Relaxed point defects in Na2CaCu2Si2Se6 (C2)

Each is one defect in a periodic cell, named by the atoms that it adds and removes. Nearby atoms may have rearranged, and its site needn't be the most stable one. Unless it was free, the lattice is the bulk crystal's, which may come from another functional.

Si in place of one Cu atom (Ca4Cu7Na8Se24Si9, charge +1), loosely relaxed in r2SCAN+rVV10:
52
Lattice="5.5839 -5.8255 -7.758 5.5839 5.8255 -7.758 7.9145 -5.8255 7.7189" pbc="T T T"
Si 11.13 -0.044 -14.389
Na 10.044 -2.02 -11.538
Se 11.101 -0.049 -9.651
Se 7.912 1.9 -9.703
Se 11.256 -3.94 -9.603
Se 7.834 -1.885 -9.619
Cu 8.937 -3.926 -9.106
Cu 15.674 -3.912 -9.116
Si 8.927 0.005 -8.938
Ca 5.586 -1.958 -7.763
Ca 12.315 -1.927 -7.726
Si 5.568 1.906 -6.908
Si 12.353 -5.858 -6.606
Si 8.964 0.034 -6.607
Cu 9.004 -3.91 -6.436
Cu 15.729 -3.92 -6.429
Se 6.682 -4.031 -5.901
Se 13.412 -3.952 -5.908
Se 10.049 1.913 -5.921
Se 10.186 -5.886 -5.846
Se 16.923 -5.896 -5.85
Se 10.01 -1.845 -5.847
Se 6.629 3.839 -5.821
Se 6.79 0.067 -5.731
Na 11.213 -7.916 -3.913
Na 4.522 -3.833 -3.878
Na 11.215 -3.846 -3.927
Na 14.608 -2.059 -3.93
Na 7.872 -2.104 -3.846
Na 7.928 2.04 -3.79
Se 12.269 -5.934 -2.07
Se 12.336 -1.871 -2.029
Se 8.895 -0.051 -1.957
Se 12.407 -9.782 -1.866
Se 8.989 -7.704 -1.865
Se 9.06 -3.955 -1.871
Se 5.645 -1.882 -1.92
Se 2.133 -0.057 -1.938
Cu 6.739 -3.911 -1.36
Cu 13.464 -3.93 -1.404
Si 10.154 -5.854 -1.222
Si 6.745 -0.023 -1.176
Ca 3.41 -1.916 -0.051
Ca 10.112 -1.918 -0.053
Si 10.181 -5.881 1.11
Cu 6.788 -3.917 1.321
Se 11.276 -7.725 1.865
Se 8.048 -5.845 1.917
Se 11.286 -3.964 1.918
Se 7.887 -1.894 1.873
Na 8.973 -3.795 3.905
Si 7.883 -5.882 6.515

Si in place of one Cu atom (Ca4Cu7Na8Se24Si9, charge +3), loosely relaxed in r2SCAN+rVV10:
52
Lattice="5.5839 -5.8255 -7.758 5.5839 5.8255 -7.758 7.9145 -5.8255 7.7189" pbc="T T T"
Si 11.091 -0.034 -14.393
Na 10.047 -2.028 -11.545
Se 11.111 -0.03 -9.69
Se 11.252 -3.912 -9.587
Se 7.82 -1.878 -9.641
Se 7.903 1.92 -9.587
Cu 8.934 -3.913 -9.134
Cu 15.655 -3.908 -9.08
Si 8.95 -0.026 -8.963
Ca 5.605 -2.113 -7.756
Ca 12.306 -1.889 -7.706
Si 5.575 1.913 -6.909
Si 12.355 -5.831 -6.59
Si 8.996 0.058 -6.644
Cu 9.016 -3.907 -6.485
Cu 15.72 -3.919 -6.412
Se 6.719 -4.109 -5.851
Se 13.411 -3.922 -5.896
Se 6.738 0.111 -5.907
Se 10.051 1.922 -5.917
Se 6.602 3.786 -5.946
Se 16.902 -5.901 -5.846
Se 10.199 -5.85 -5.796
Se 9.956 -1.84 -5.836
Na 11.203 -7.91 -3.891
Na 4.515 -3.838 -3.871
Na 11.213 -3.818 -3.917
Na 14.634 -2.041 -3.941
Na 7.866 -2.121 -3.827
Na 7.899 2.052 -3.81
Se 8.878 -0.022 -1.992
Se 12.36 -9.852 -1.91
Se 8.984 -7.716 -1.873
Se 12.294 -5.958 -1.934
Se 9.063 -3.955 -1.869
Se 12.373 -1.951 -1.863
Se 5.659 -1.869 -1.94
Se 2.148 -0.056 -1.937
Cu 13.507 -3.997 -1.443
Cu 6.743 -3.899 -1.364
Si 10.116 -5.86 -1.215
Si 6.739 0.002 -1.173
Ca 3.497 -1.854 -0.027
Ca 10.005 -1.872 -0.049
Si 10.183 -5.93 1.101
Cu 6.788 -3.902 1.315
Se 11.358 -3.96 1.763
Se 11.3 -7.743 1.868
Se 7.863 -1.877 1.922
Se 8.077 -5.799 1.951
Na 8.959 -3.776 3.92
Si 7.914 -5.882 6.517

Si in place of one Cu atom (Ca4Cu7Na8Se24Si9, charge -1), relaxed in r2SCAN+rVV10:
52
Lattice="5.5839 -5.8255 -7.758 5.5839 5.8255 -7.758 7.9145 -5.8255 7.7189" pbc="T T T"
Se 12.737 -1.404 -13.382
Na 10.13 -2.162 -11.658
Se 11.277 -4.033 -9.672
Se 11.078 -0.094 -9.725
Se 7.817 1.801 -9.738
Se 7.849 -1.938 -9.644
Cu 15.664 -3.93 -9.165
Cu 8.969 -3.957 -9.119
Si 8.917 -0.031 -8.968
Ca 12.313 -2.03 -7.868
Si 12.391 -5.886 -6.653
Si 5.724 -5.769 -6.578
Si 8.985 -0.024 -6.63
Cu 15.791 -4.036 -6.474
Cu 8.97 -3.91 -6.416
Si 5.59 2.136 -6.22
Se 13.467 -3.983 -5.987
Se 6.618 -3.745 -5.998
Se 10.029 1.904 -5.955
Se 17.047 -5.968 -5.87
Se 10.219 -5.896 -5.946
Se 10.109 -1.882 -5.918
Se 6.906 -0.048 -5.686
Na 11.24 -3.808 -3.965
Na 11.275 -7.822 -3.906
Na 4.461 -3.835 -3.924
Na 7.897 -2.115 -3.882
Na 14.61 -2.098 -3.947
Na 7.83 2.034 -3.909
Se 8.993 -7.731 -2.013
Se 12.217 -5.713 -1.959
Se 12.428 -1.858 -1.984
Se 8.941 -0.113 -1.96
Se 2.137 -0.049 -2.003
Se 9.002 -3.951 -1.913
Se 5.614 -1.921 -1.927
Se 12.422 -9.719 -1.796
Cu 6.689 -3.958 -1.393
Si 10.059 -5.862 -1.232
Si 6.78 -0.092 -1.211
Cu 13.5 -3.768 -0.759
Ca 13.478 -7.527 -0.062
Ca 3.282 -1.987 -0.095
Ca 10.225 -2.029 -0.036
Si 9.933 -5.926 1.088
Cu 6.768 -3.939 1.335
Se 11.171 -7.747 1.77
Se 7.915 -1.927 1.833
Se 7.792 -6.021 1.864
Se 10.931 -4.096 1.936
Na 8.856 -3.878 3.871
Si 7.922 -5.841 6.563

Si in place of one Cu atom (Ca4Cu7Na8Se24Si9, charge -3), loosely relaxed in r2SCAN+rVV10:
52
Lattice="5.5839 -5.8255 -7.758 5.5839 5.8255 -7.758 7.9145 -5.8255 7.7189" pbc="T T T"
Se 12.711 -1.254 -12.964
Na 10.181 -2.11 -11.502
Se 7.869 -1.835 -9.698
Se 11.131 -4.012 -9.566
Se 11.04 -0.028 -9.539
Se 7.789 1.872 -9.49
Cu 15.677 -4.026 -9.145
Cu 8.779 -3.865 -8.84
Si 8.88 -0.017 -8.656
Ca 12.403 -2.04 -7.858
Ca 5.834 -1.554 -7.598
Si 12.433 -5.905 -6.658
Si 5.361 4.666 -6.577
Cu 15.996 -3.955 -6.526
Cu 9.129 -3.684 -6.282
Se 6.823 -3.699 -6.152
Si 8.855 -0.258 -6.246
Se 13.636 -4.037 -6.045
Se 10.295 -5.833 -5.881
Se 6.354 0.844 -5.932
Se 10.08 1.798 -5.914
Se 16.879 -6.067 -5.809
Se 10.54 -1.878 -5.814
Na 4.863 -4.119 -4.102
Na 7.748 -1.983 -4.099
Na 11.184 -7.965 -4.016
Na 11.312 -3.884 -3.99
Na 14.773 -2.125 -3.883
Na 7.859 2.05 -3.935
Se 12.307 -1.604 -2.407
Se 12.275 -5.968 -2.171
Se 8.824 -0.092 -2.064
Se 9.054 -4.005 -1.975
Se 9.059 -7.76 -1.936
Se 5.56 -1.943 -1.874
Se 2.116 -0.071 -1.788
Se 12.436 -9.754 -1.438
Cu 13.116 -3.757 -1.439
Si 10.189 -5.875 -1.272
Cu 6.756 -3.926 -1.338
Si 6.689 -0.075 -1.214
Si 13.465 -0.157 -1.022
Ca 10.236 -1.964 -0.247
Ca 3.258 -1.983 0.207
Si 12.875 -3.486 0.769
Si 10.152 -5.89 1.082
Cu 6.787 -4.022 1.336
Se 7.934 -1.982 1.746
Se 8.015 -6.003 1.829
Se 11.354 -7.671 1.867
Se 10.825 -3.874 1.968
Na 8.757 -3.912 4.09

Si in place of one Cu atom (Ca4Cu7Na8Se24Si9, charge +2, atomic moments summing to 0.7 μB), relaxed in r2SCAN+rVV10:
52
Lattice="5.5839 -5.8255 -7.758 5.5839 5.8255 -7.758 7.9145 -5.8255 7.7189" pbc="T T T"
Si 11.103 -0.031 -14.397
Na 10.049 -2.025 -11.538
Se 11.107 -0.042 -9.67
Se 11.256 -3.927 -9.595
Se 7.827 -1.881 -9.63
Se 7.903 1.913 -9.64
Cu 8.937 -3.921 -9.122
Cu 15.662 -3.914 -9.106
Si 8.939 -0.012 -8.952
Ca 5.596 -2.049 -7.76
Ca 12.311 -1.91 -7.713
Si 5.578 1.91 -6.886
Si 12.357 -5.849 -6.599
Si 8.981 0.048 -6.63
Cu 9.011 -3.913 -6.458
Cu 15.723 -3.924 -6.42
Se 6.701 -4.072 -5.873
Se 13.41 -3.941 -5.899
Se 10.048 1.919 -5.92
Se 6.612 3.81 -5.894
Se 10.196 -5.871 -5.822
Se 16.911 -5.902 -5.842
Se 9.976 -1.84 -5.841
Se 6.752 0.098 -5.829
Na 11.217 -7.907 -3.899
Na 4.517 -3.835 -3.871
Na 11.209 -3.84 -3.922
Na 14.618 -2.051 -3.938
Na 7.865 -2.111 -3.836
Na 7.912 2.045 -3.8
Se 12.285 -5.94 -1.988
Se 8.885 -0.04 -1.978
Se 12.385 -9.814 -1.893
Se 8.987 -7.709 -1.87
Se 9.062 -3.953 -1.866
Se 5.652 -1.874 -1.934
Se 12.348 -1.91 -1.948
Se 2.14 -0.057 -1.944
Cu 13.485 -3.954 -1.41
Cu 6.739 -3.905 -1.362
Si 10.13 -5.857 -1.217
Si 6.743 -0.013 -1.174
Ca 3.461 -1.879 -0.045
Ca 10.054 -1.889 -0.049
Si 10.186 -5.913 1.104
Cu 6.787 -3.91 1.316
Se 11.341 -3.962 1.833
Se 11.29 -7.739 1.868
Se 8.069 -5.819 1.936
Se 7.878 -1.889 1.898
Na 8.966 -3.778 3.911
Si 7.898 -5.879 6.512

Si in place of one Cu atom (Ca4Cu7Na8Se24Si9, charge -4, atomic moments summing to 0.4 μB), loosely relaxed in r2SCAN+rVV10:
52
Lattice="5.5839 -5.8255 -7.758 5.5839 5.8255 -7.758 7.9145 -5.8255 7.7189" pbc="T T T"
Se 12.61 -1.156 -12.754
Na 10.112 -2.142 -11.532
Se 7.865 -1.847 -9.689
Se 11.152 -4.043 -9.583
Se 7.878 1.836 -9.605
Se 11.068 -0.07 -9.495
Cu 15.709 -4.015 -9.126
Cu 8.796 -3.866 -8.855
Si 8.892 -0.028 -8.666
Ca 12.407 -2.097 -7.853
Ca 5.823 -1.513 -7.613
Si 12.386 -5.953 -6.648
Si 5.434 4.709 -6.606
Cu 15.916 -3.968 -6.451
Cu 9.161 -3.727 -6.29
Si 8.828 -0.235 -6.253
Se 6.848 -3.649 -6.19
Se 13.558 -4.07 -5.997
Se 6.351 0.96 -6.021
Se 10.235 -5.905 -5.9
Se 10.063 1.815 -5.922
Se 16.891 -6.022 -5.787
Se 10.516 -1.873 -5.83
Na 4.973 -4.225 -4.117
Na 7.764 -1.965 -4.088
Na 11.202 -7.99 -3.987
Na 11.26 -3.885 -4.001
Na 14.804 -2.095 -3.897
Na 7.84 2.041 -3.911
Se 12.326 -1.536 -2.456
Se 12.27 -5.928 -2.177
Se 8.85 -0.102 -1.999
Se 9.078 -7.751 -1.907
Se 9.066 -3.975 -1.938
Se 5.55 -1.969 -1.879
Se 2.145 -0.074 -1.788
Cu 13.184 -3.695 -1.597
Se 12.469 -9.694 -1.508
Cu 6.756 -3.939 -1.342
Si 10.194 -5.851 -1.238
Si 6.685 -0.12 -1.206
Ca 10.347 -1.992 -0.165
Ca 2.899 -2.085 0.323
Si 12.985 -3.323 0.596
Si 10.163 -5.864 1.122
Cu 6.78 -4.04 1.342
Se 11.343 -7.697 1.841
Se 7.996 -6.042 1.788
Se 7.93 -2.004 1.753
Se 10.841 -3.925 2.067
Na 8.766 -3.973 4.049
Si 7.903 -5.94 6.733

Si in place of one Se atom (Ca4Cu8Na8Se23Si9, charge +2), relaxed in r2SCAN+rVV10:
52
Lattice="5.5839 -5.8255 -7.758 5.5839 5.8255 -7.758 7.9145 -5.8255 7.7189" pbc="T T T"
Si 11.101 0.071 -14.509
Na 9.971 -2 -11.567
Se 11.162 -0.078 -9.669
Se 8.038 1.861 -9.747
Se 11.314 -3.925 -9.649
Se 7.856 -1.898 -9.591
Cu 8.999 -3.925 -9.136
Cu 15.67 -3.829 -9.107
Si 9.006 -0.046 -8.913
Ca 5.622 -2.062 -7.687
Ca 12.389 -1.944 -7.742
Si 5.751 3.527 -7.27
Si 12.321 -5.841 -6.614
Si 8.983 -0.025 -6.581
Cu 9.042 -3.807 -6.465
Cu 15.678 -3.89 -6.432
Cu 5.505 1.503 -6.429
Se 10.136 -5.842 -5.912
Se 16.926 -5.848 -5.875
Se 9.943 1.945 -5.91
Se 6.775 -4.143 -5.794
Se 13.388 -3.971 -5.847
Se 10.154 -1.834 -5.836
Se 6.863 -0.224 -5.708
Na 11.133 -7.729 -3.932
Na 11.221 -3.909 -3.856
Na 4.607 -3.822 -3.898
Na 14.648 -2.074 -3.903
Na 8.019 -2.112 -3.823
Na 7.904 1.914 -3.845
Se 12.358 -9.626 -2.11
Se 5.746 -1.867 -1.977
Se 9.033 -7.622 -1.897
Se 2.129 -0.013 -1.949
Se 8.981 -0.017 -1.903
Se 12.353 -5.822 -1.813
Se 9.1 -3.917 -1.817
Se 12.434 -1.851 -1.589
Cu 6.761 -3.923 -1.34
Cu 13.754 -3.99 -1.205
Si 6.802 0.001 -1.189
Si 10.161 -5.803 -1.104
Ca 3.558 -1.935 -0.163
Ca 9.948 -1.917 0.103
Si 10.11 -5.87 1.217
Cu 6.699 -3.939 1.391
Se 11.253 -7.727 1.896
Se 11.18 -3.943 1.944
Se 7.768 -1.891 1.943
Se 7.957 -5.869 1.992
Na 9.014 -3.712 3.846
Si 7.887 -5.549 6.45

Si in place of one Se atom (Ca4Cu8Na8Se23Si9, charge +4), relaxed in r2SCAN+rVV10:
52
Lattice="5.5839 -5.8255 -7.758 5.5839 5.8255 -7.758 7.9145 -5.8255 7.7189" pbc="T T T"
Si 11.02 -0.121 -14.418
Na 9.989 -1.933 -11.504
Se 11.264 -3.868 -9.587
Se 7.819 -1.803 -9.614
Se 11.146 -0.009 -9.622
Se 8.037 1.989 -9.612
Cu 8.946 -3.828 -9.106
Cu 15.683 -3.824 -9.106
Si 8.986 0.015 -8.875
Ca 12.375 -1.892 -7.695
Ca 5.932 -2.276 -7.456
Cu 5.163 0.778 -7.074
Si 12.401 -5.829 -6.606
Si 8.969 0.024 -6.55
Cu 9.064 -3.892 -6.462
Cu 15.754 -3.712 -6.503
Se 16.844 -5.779 -5.894
Se 13.488 -3.947 -5.866
Se 10.063 -1.858 -5.851
Se 9.999 1.945 -5.868
Se 10.264 -5.847 -5.796
Se 6.849 -0.024 -5.662
Se 6.867 -4.549 -5.64
Na 11.21 -7.89 -3.873
Na 4.594 -3.829 -3.854
Na 11.277 -3.85 -3.92
Na 7.958 -2.068 -3.867
Na 14.773 -2.031 -3.928
Na 7.83 2.102 -3.868
Se 5.754 -1.836 -1.968
Se 8.922 0.086 -2.046
Se 9.037 -7.633 -1.9
Se 9.124 -3.911 -1.903
Se 2.183 -0.004 -1.905
Se 12.421 -9.679 -1.77
Se 12.318 -1.873 -1.752
Se 12.424 -5.907 -1.606
Cu 13.684 -3.904 -1.495
Cu 6.8 -3.875 -1.346
Si 10.138 -5.794 -1.16
Si 6.79 0.058 -1.202
Ca 3.624 -1.846 -0.056
Ca 9.801 -1.769 -0.054
Si 13.121 -2.668 0.449
Si 10.134 -5.829 1.145
Cu 6.72 -3.941 1.351
Se 11.264 -3.728 1.737
Se 11.389 -7.592 1.899
Se 8.053 -5.791 2.048
Se 7.814 -1.912 1.951
Na 8.986 -3.691 3.946
Si 7.958 -5.74 6.511

Si in place of one Se atom (Ca4Cu8Na8Se23Si9, charge -2), relaxed in r2SCAN+rVV10:
52
Lattice="5.5839 -5.8255 -7.758 5.5839 5.8255 -7.758 7.9145 -5.8255 7.7189" pbc="T T T"
Na 10.091 -2.1 -11.666
Se 7.87 -1.914 -9.687
Se 11.108 -0.085 -9.711
Se 11.227 -4.014 -9.645
Se 7.937 1.908 -9.641
Cu 15.672 -3.923 -9.168
Si 8.936 -0.05 -8.956
Cu 7.702 -3.931 -8.168
Ca 12.314 -2.02 -7.832
Si 12.42 -5.88 -6.623
Si 5.732 -5.725 -6.579
Si 8.998 -0.025 -6.626
Cu 5.595 1.827 -6.455
Cu 15.787 -3.953 -6.428
Cu 9.092 -3.859 -6.108
Si 6.826 -3.838 -5.996
Se 10.013 1.941 -5.995
Se 6.671 3.847 -5.956
Se 16.986 -5.911 -5.907
Se 13.463 -3.959 -5.931
Se 6.845 -0.091 -5.861
Se 10.298 -5.884 -5.801
Se 10.226 -1.769 -5.809
Na 4.639 -3.858 -3.995
Na 11.254 -7.92 -3.938
Na 11.255 -3.81 -3.901
Na 7.836 -2.081 -3.91
Na 14.622 -2.047 -3.916
Na 7.804 1.999 -3.923
Se 12.384 -9.796 -1.966
Se 9.004 -7.707 -1.951
Se 12.273 -5.859 -2.006
Se 12.385 -1.904 -2.001
Se 8.924 -0.088 -1.975
Se 2.124 0.038 -2.027
Se 9.059 -3.939 -1.873
Se 5.645 -1.903 -1.856
Cu 6.734 -3.949 -1.387
Cu 13.529 -3.902 -1.411
Si 10.12 -5.85 -1.219
Si 6.765 -0.007 -1.198
Ca 13.447 -7.742 -0.076
Ca 10.215 -1.923 -0.056
Ca 3.325 -1.777 -0.023
Si 10.123 -5.873 1.108
Cu 6.753 -3.93 1.308
Se 7.963 -5.908 1.839
Se 11.194 -3.974 1.794
Se 7.946 -1.938 1.821
Se 11.245 -7.71 1.854
Na 9.018 -3.805 3.829
Si 7.911 -5.857 6.566

Si in place of one Se atom (Ca4Cu8Na8Se23Si9, charge +1, atomic moments summing to 0.5 μB), relaxed in r2SCAN+rVV10:
52
Lattice="5.5839 -5.8255 -7.758 5.5839 5.8255 -7.758 7.9145 -5.8255 7.7189" pbc="T T T"
Si 11.138 0.052 -14.45
Na 9.974 -1.998 -11.654
Se 8.011 1.823 -9.779
Se 11.329 -3.935 -9.688
Se 11.162 -0.092 -9.693
Se 7.851 -1.903 -9.601
Cu 9.026 -3.9 -9.147
Cu 15.663 -3.85 -9.102
Si 9.003 -0.05 -8.935
Ca 12.37 -1.96 -7.768
Ca 5.586 -2.06 -7.698
Si 6.08 3.581 -7.122
Si 12.3 -5.849 -6.628
Si 8.973 -0.022 -6.6
Cu 9.03 -3.825 -6.454
Cu 15.649 -3.871 -6.415
Cu 5.49 1.579 -6.31
Se 10.122 -5.866 -5.913
Se 16.921 -5.797 -5.876
Se 13.354 -3.969 -5.862
Se 10.142 -1.838 -5.854
Se 9.936 1.955 -5.946
Se 6.759 -4.072 -5.782
Se 6.85 -0.228 -5.745
Na 11.178 -7.749 -3.919
Na 4.586 -3.809 -3.909
Na 14.602 -2.066 -3.871
Na 7.91 1.913 -3.891
Na 11.231 -3.879 -3.834
Na 7.983 -2.109 -3.84
Se 12.354 -9.68 -2.086
Se 5.724 -1.875 -1.974
Se 2.15 0.038 -2.016
Se 9.032 -7.638 -1.907
Se 8.976 -0.04 -1.912
Se 12.33 -5.813 -1.798
Se 9.095 -3.905 -1.813
Se 12.552 -1.894 -1.5
Cu 6.752 -3.93 -1.358
Si 6.796 -0.012 -1.201
Si 10.139 -5.808 -1.098
Cu 13.762 -4.01 -1.109
Ca 3.469 -1.917 -0.198
Ca 10.046 -1.908 0.099
Si 10.074 -5.859 1.225
Cu 6.69 -3.938 1.377
Se 11.218 -7.713 1.898
Se 11.129 -3.962 1.949
Se 7.783 -1.896 1.89
Se 7.909 -5.897 1.967
Na 8.983 -3.731 3.83
Si 7.937 -5.578 6.504

Si in place of one Se atom (Ca4Cu8Na8Se23Si9, charge +3, atomic moments summing to 0.7 μB), loosely relaxed in r2SCAN+rVV10:
52
Lattice="5.5839 -5.8255 -7.758 5.5839 5.8255 -7.758 7.9145 -5.8255 7.7189" pbc="T T T"
Si 11.007 -0.151 -14.425
Na 9.984 -1.928 -11.516
Se 8.073 1.965 -9.692
Se 11.277 -3.871 -9.595
Se 7.824 -1.821 -9.603
Se 11.157 -0.027 -9.626
Cu 8.958 -3.84 -9.095
Cu 15.688 -3.839 -9.092
Si 8.993 0.009 -8.887
Ca 12.395 -1.889 -7.706
Ca 5.836 -2.272 -7.501
Si 5.343 3.167 -7.258
Cu 5.237 0.832 -7.094
Si 12.384 -5.815 -6.601
Si 8.958 -0.005 -6.56
Cu 15.741 -3.732 -6.451
Cu 9.007 -3.884 -6.442
Se 16.822 -5.787 -5.882
Se 13.453 -3.928 -5.852
Se 10.084 -1.87 -5.866
Se 9.97 1.932 -5.872
Se 10.236 -5.837 -5.814
Se 6.811 -4.483 -5.665
Se 6.844 -0.117 -5.671
Na 11.202 -7.851 -3.881
Na 4.604 -3.823 -3.882
Na 11.272 -3.831 -3.894
Na 7.962 -2.092 -3.856
Na 14.721 -2.003 -3.918
Na 7.83 2.044 -3.868
Se 8.925 0.061 -2.014
Se 12.417 -9.685 -1.875
Se 9.061 -7.628 -1.883
Se 9.127 -3.909 -1.883
Se 5.742 -1.84 -1.949
Se 2.174 -0.002 -1.895
Se 12.337 -1.865 -1.724
Se 12.435 -5.881 -1.618
Cu 13.727 -3.879 -1.499
Cu 6.794 -3.881 -1.34
Si 6.786 0.05 -1.191
Si 10.159 -5.786 -1.139
Ca 3.592 -1.873 -0.071
Ca 9.846 -1.792 -0.016
Si 10.158 -5.797 1.168
Cu 6.704 -3.915 1.366
Se 11.296 -3.732 1.767
Se 11.347 -7.595 1.924
Se 8.046 -5.774 2.024
Se 7.806 -1.889 1.954
Na 9.021 -3.696 3.917
Si 7.939 -5.705 6.522

Se in place of one Na atom (Ca4Cu8Na7Se25Si8, charge +1), loosely relaxed in r2SCAN+rVV10:
52
Lattice="5.5839 -5.8255 -7.758 5.5839 5.8255 -7.758 7.9145 -5.8255 7.7189" pbc="T T T"
Si 11.284 -0.05 -14.293
Se 8.838 -2.266 -12.158
Se 11.151 -0.06 -9.767
Se 11.261 -3.935 -9.715
Se 7.901 -1.867 -9.555
Se 7.907 1.869 -9.612
Cu 8.974 -3.941 -9.182
Cu 15.63 -3.901 -9.103
Si 9.061 0.013 -8.913
Ca 12.318 -1.934 -7.825
Ca 5.577 -1.904 -7.743
Si 12.301 -5.825 -6.641
Si 9.057 -0.036 -6.585
Cu 6.016 1.958 -6.541
Cu 8.988 -3.878 -6.444
Cu 15.677 -3.851 -6.429
Se 6.658 -3.911 -5.896
Se 13.39 -3.93 -5.918
Se 10.149 -1.898 -5.865
Se 10.056 1.891 -5.886
Se 16.943 -5.879 -5.827
Se 10.167 -5.849 -5.843
Se 6.906 -0.099 -5.839
Se 6.837 4.001 -5.785
Na 11.183 -7.881 -3.916
Na 11.227 -3.827 -3.891
Na 7.9 -2.068 -3.874
Na 14.57 -2.048 -3.882
Na 7.808 2.009 -3.882
Na 4.542 -3.803 -3.818
Se 12.293 -5.907 -2.005
Se 8.994 -7.691 -1.92
Se 9.058 -3.952 -1.875
Se 5.648 -1.879 -1.915
Se 12.371 -1.912 -1.853
Se 2.106 -0.036 -1.942
Se 8.882 -0.036 -1.95
Se 12.366 -9.785 -1.772
Cu 6.725 -3.923 -1.378
Cu 13.506 -3.949 -1.402
Si 10.143 -5.853 -1.232
Si 6.711 0.015 -1.206
Ca 10.034 -1.916 -0.056
Ca 3.409 -1.919 -0.026
Si 10.138 -5.88 1.099
Cu 6.759 -3.888 1.287
Se 11.563 -4.002 1.508
Se 11.273 -7.702 1.918
Se 8.017 -5.82 1.894
Se 7.825 -1.849 1.859
Na 8.765 -3.833 3.907
Si 7.887 -5.87 6.611

Se in place of one Na atom (Ca4Cu8Na7Se25Si8, charge +3), relaxed in r2SCAN+rVV10:
52
Lattice="5.5839 -5.8255 -7.758 5.5839 5.8255 -7.758 7.9145 -5.8255 7.7189" pbc="T T T"
Si 11.164 0.032 -14.305
Se 10.044 -1.847 -11.654
Se 8.013 -1.854 -9.933
Se 11.147 0.014 -9.83
Se 11.273 -3.961 -9.699
Se 7.876 1.906 -9.645
Cu 8.956 -3.935 -9.182
Cu 15.644 -3.982 -9.085
Si 8.971 0.041 -8.982
Ca 12.358 -1.985 -7.81
Ca 5.595 -1.91 -7.75
Si 12.312 -5.892 -6.654
Si 9.011 -0.048 -6.655
Cu 8.962 -3.955 -6.492
Cu 15.702 -3.786 -6.511
Cu 5.607 1.888 -6.356
Se 10.083 -1.938 -5.977
Se 10.073 1.873 -6.012
Se 13.435 -4.025 -5.943
Se 6.67 -3.922 -5.894
Se 6.867 -0.04 -5.869
Se 10.174 -5.884 -5.848
Se 16.901 -5.813 -5.726
Se 6.538 3.967 -5.602
Na 11.229 -7.894 -3.906
Na 11.232 -3.818 -3.908
Na 4.484 -3.697 -3.884
Na 7.897 -2.081 -3.927
Na 14.557 -2.072 -3.893
Na 7.971 1.929 -3.896
Se 12.297 -5.887 -1.971
Se 5.576 -1.879 -1.969
Se 8.902 -0.113 -1.979
Se 9.033 -7.742 -1.89
Se 9.038 -4.021 -1.877
Se 2.097 -0.033 -1.906
Se 12.376 -9.78 -1.788
Se 12.379 -1.933 -1.84
Cu 13.501 -3.952 -1.33
Cu 6.77 -3.805 -1.305
Si 10.157 -5.889 -1.17
Si 6.746 -0.058 -1.237
Ca 10.09 -1.962 -0.021
Ca 3.361 -1.912 -0.023
Si 10.132 -5.877 1.174
Cu 6.802 -3.985 1.263
Se 11.194 -3.944 1.842
Se 7.84 -1.926 1.832
Se 11.306 -7.688 1.927
Se 7.972 -5.94 1.9
Na 8.903 -3.901 3.836
Si 7.867 -5.874 6.603

Se in place of one Na atom (Ca4Cu8Na7Se25Si8, charge -1), loosely relaxed in r2SCAN+rVV10:
52
Lattice="5.5839 -5.8255 -7.758 5.5839 5.8255 -7.758 7.9145 -5.8255 7.7189" pbc="T T T"
Si 11.282 0.032 -14.493
Na 9.941 -1.611 -11.706
Se 8.453 1.01 -11.724
Se 11.292 -3.905 -9.644
Se 7.9 -1.944 -9.518
Se 11.162 -0.045 -9.534
Se 7.838 1.814 -9.294
Cu 9 -3.985 -9.109
Cu 15.813 -4.011 -8.966
Si 9.029 -0.101 -8.779
Ca 12.341 -1.923 -7.721
Si 12.381 -5.828 -6.663
Si 9.01 -0.053 -6.477
Se 16.925 -5.827 -6.409
Cu 8.997 -3.901 -6.426
Cu 5.656 1.93 -6.389
Cu 15.754 -3.765 -6.279
Se 13.376 -3.912 -5.955
Se 6.677 -3.927 -5.945
Se 10.05 1.901 -5.866
Se 6.714 3.994 -5.884
Se 10.238 -5.858 -5.843
Se 6.825 -0.05 -5.794
Se 10.116 -1.899 -5.745
Na 11.245 -7.92 -3.918
Na 11.285 -3.835 -3.907
Na 14.821 -2.213 -3.901
Na 7.746 -2.116 -3.91
Na 7.846 2.059 -3.884
Se 12.512 -9.786 -1.993
Se 12.257 -5.914 -2.014
Se 9 -4.056 -2.042
Se 5.609 -1.859 -1.969
Se 12.445 -1.894 -2.007
Se 2.252 -0.107 -2.043
Se 8.893 -0.04 -2.032
Se 9.068 -7.827 -1.827
Cu 13.395 -3.955 -1.327
Cu 6.716 -3.842 -1.34
Si 10.103 -5.888 -1.224
Si 6.741 -0.021 -1.23
Ca 10.049 -2.04 -0.246
Ca 13.483 -7.758 -0.048
Ca 3.467 -1.872 0.014
Si 10.183 -5.789 1.096
Cu 6.785 -3.921 1.332
Se 11.233 -3.838 1.724
Se 7.909 -1.88 1.804
Se 11.339 -7.556 1.872
Se 8.046 -5.85 1.928
Na 9.135 -3.748 3.819
Si 8.016 -5.859 6.429
